Relaxed crystal structures

K2MgSnTe4 (I-42m), relaxed in r2SCAN:
{"group": "I-42m", "cell": {"a": 8.734, "c": 7.324}, "sites": [["K", "4c", 0, 0.5, 0], ["Mg", "2a", 0, 0, 0], ["Sn", "2b", 0, 0, 0.5], ["Te", "8i", 0.1728, 0.1728, 0.2576]]}

Cs2Mg3SnP4 (Cm), relaxed in r2SCAN+rVV10:
{"group": "Cm", "cell": {"a": 18.849, "b": 4.282, "c": 7.458, "beta": 113.43}, "sites": [["Cs", "2a", 0, 0, 0], ["Cs", "2a", 0.4973, 0, 0.5065], ["Mg", "2a", 0.1826, 0, 0.8409], ["Mg", "2a", 0.2931, 0, 0.6185], ["Mg", "2a", 0.6808, 0, 0.3628], ["Sn", "2a", 0.7998, 0, 0.152], ["P", "2a", 0.1443, 0, 0.4801], ["P", "2a", 0.3436, 0, 0.0146], ["P", "2a", 0.654, 0, 0.9921], ["P", "2a", 0.8431, 0, 0.5165]]}

Cs2Mg3SnP4 (Ibam), relaxed in r2SCAN+rVV10:
{"group": "Ibam", "cell": {"a": 6.136, "b": 12.269, "c": 14.727}, "sites": [["Cs", "8j", 0.2457, 0.3768, 0], ["Sn", "4a", 0, 0, 0.25], ["Mg", "4b", 0.5, 0, 0.25], ["Mg", "8g", 0, 0.2543, 0.25], ["P", "16k", 0.2411, 0.1231, 0.154]]}
